Relaxed surfaces of Ti4Au5C3 (P63/mmc)

Miller indices refer to the conventional cell with roughly a = 3.1 Å, c = 41.9 Å. A slab's termination, or an adsorbate's site, needn't be the most stable one. Unless it was free, the lattice is the bulk crystal's, which may come from another functional.

A (0001) slab with Au5 beyond the crystal's formula (15 Au, 6 C and 8 Ti atoms), relaxed in r2SCAN:
29
Lattice="3.0659 0 0 -1.5329 2.6551 0 0 0 65.0922" pbc="T T F"
Au 1.533 0.885 7.447
Au 0 1.77 9.672
Au 0 0 11.901
Au 0 1.77 14.151
Au 1.533 0.885 16.457
Ti 0 0 18.608
C 0 1.77 19.677
Ti 1.533 0.885 21.024
C 0 0 22.227
Ti 0 1.77 23.429
C 1.533 0.885 24.776
Ti 0 0 25.846
Au 0 1.77 27.993
Au 1.533 0.885 30.298
Au 0 0 32.546
Au 1.533 0.885 34.794
Au 0 1.77 37.099
Ti 0 0 39.247
C 1.533 0.885 40.316
Ti 0 1.77 41.663
C 0 0 42.865
Ti 1.533 0.885 44.068
C 0 1.77 45.415
Ti 0 0 46.484
Au 1.533 0.885 48.635
Au 0 1.77 50.941
Au 0 0 53.192
Au 0 1.77 55.42
Au 1.533 0.885 57.645

A (0001) slab with Au3 beyond the crystal's formula (13 Au, 6 C and 8 Ti atoms), relaxed in r2SCAN:
27
Lattice="3.0659 0 0 -1.5329 2.6551 0 0 0 60.4795" pbc="T T F"
Au 1.533 0.885 7.376
Au 0 0 9.616
Au 1.533 0.885 11.847
Au 0 1.77 14.151
Ti 0 0 16.299
C 1.533 0.885 17.37
Ti 0 1.77 18.717
C 0 0 19.919
Ti 1.533 0.885 21.121
C 0 1.77 22.468
Ti 0 0 23.537
Au 1.533 0.885 25.686
Au 0 1.77 27.992
Au 0 0 30.24
Au 0 1.77 32.488
Au 1.533 0.885 34.794
Ti 0 0 36.942
C 0 1.77 38.011
Ti 1.533 0.885 39.358
C 0 0 40.56
Ti 0 1.77 41.762
C 1.533 0.885 43.109
Ti 0 0 44.18
Au 0 1.77 46.328
Au 1.533 0.885 48.632
Au 0 0 50.863
Au 1.533 0.885 53.103

A (0001) slab with Au beyond the crystal's formula (11 Au, 6 C and 8 Ti atoms), relaxed in r2SCAN:
25
Lattice="3.0659 0 0 -1.5329 2.6551 0 0 0 55.9826" pbc="T T F"
Au 0 0 7.352
Au 0 1.77 9.602
Au 1.533 0.885 11.904
Ti 0 0 14.051
C 0 1.77 15.122
Ti 1.533 0.885 16.467
C 0 0 17.67
Ti 0 1.77 18.873
C 1.533 0.885 20.219
Ti 0 0 21.289
Au 0 1.77 23.437
Au 1.533 0.885 25.743
Au 0 0 27.991
Au 1.533 0.885 30.24
Au 0 1.77 32.546
Ti 0 0 34.693
C 1.533 0.885 35.764
Ti 0 1.77 37.11
C 0 0 38.312
Ti 1.533 0.885 39.516
C 0 1.77 40.861
Ti 0 0 41.932
Au 1.533 0.885 44.079
Au 0 1.77 46.38
Au 0 0 48.63

A (0001) slab with Au2C3Ti4 beyond the crystal's formula (12 Au, 9 C and 12 Ti atoms), relaxed in r2SCAN:
33
Lattice="3.0659 0 0 -1.5329 2.6551 0 0 0 67.5141" pbc="T T F"
Au 1.533 0.885 7.407
Ti 0 0 9.528
C 0 1.77 10.572
Ti 1.533 0.885 11.932
C 0 0 13.128
Ti 0 1.77 14.328
C 1.533 0.885 15.675
Ti 0 0 16.743
Au 0 1.77 18.888
Au 1.533 0.885 21.191
Au 0 0 23.439
Au 1.533 0.885 25.688
Au 0 1.77 27.992
Ti 0 0 30.139
C 1.533 0.885 31.209
Ti 0 1.77 32.555
C 0 0 33.757
Ti 1.533 0.885 34.959
C 0 1.77 36.306
Ti 0 0 37.375
Au 1.533 0.885 39.522
Au 0 1.77 41.827
Au 0 0 44.075
Au 0 1.77 46.323
Au 1.533 0.885 48.626
Ti 0 0 50.772
C 0 1.77 51.839
Ti 1.533 0.885 53.186
C 0 0 54.386
Ti 0 1.77 55.582
C 1.533 0.885 56.942
Ti 0 0 57.986
Au 0 1.77 60.107

A (0001) slab with Au4C3Ti4 beyond the crystal's formula (14 Au, 9 C and 12 Ti atoms), relaxed in r2SCAN:
35
Lattice="3.0659 0 0 -1.5329 2.6551 0 0 0 72.1268" pbc="T T F"
Au 1.533 0.885 7.372
Au 0 1.77 9.685
Ti 0 0 11.809
C 1.533 0.885 12.879
Ti 0 1.77 14.225
C 0 0 15.426
Ti 1.533 0.885 16.63
C 0 1.77 17.975
Ti 0 0 19.045
Au 1.533 0.885 21.192
Au 0 1.77 23.497
Au 0 0 25.745
Au 0 1.77 27.993
Au 1.533 0.885 30.298
Ti 0 0 32.445
C 0 1.77 33.515
Ti 1.533 0.885 34.861
C 0 0 36.063
Ti 0 1.77 37.265
C 1.533 0.885 38.612
Ti 0 0 39.682
Au 0 1.77 41.829
Au 1.533 0.885 44.134
Au 0 0 46.382
Au 1.533 0.885 48.63
Au 0 1.77 50.935
Ti 0 0 53.082
C 1.533 0.885 54.152
Ti 0 1.77 55.497
C 0 0 56.701
Ti 1.533 0.885 57.901
C 0 1.77 59.248
Ti 0 0 60.317
Au 1.533 0.885 62.442
Au 0 1.77 64.755
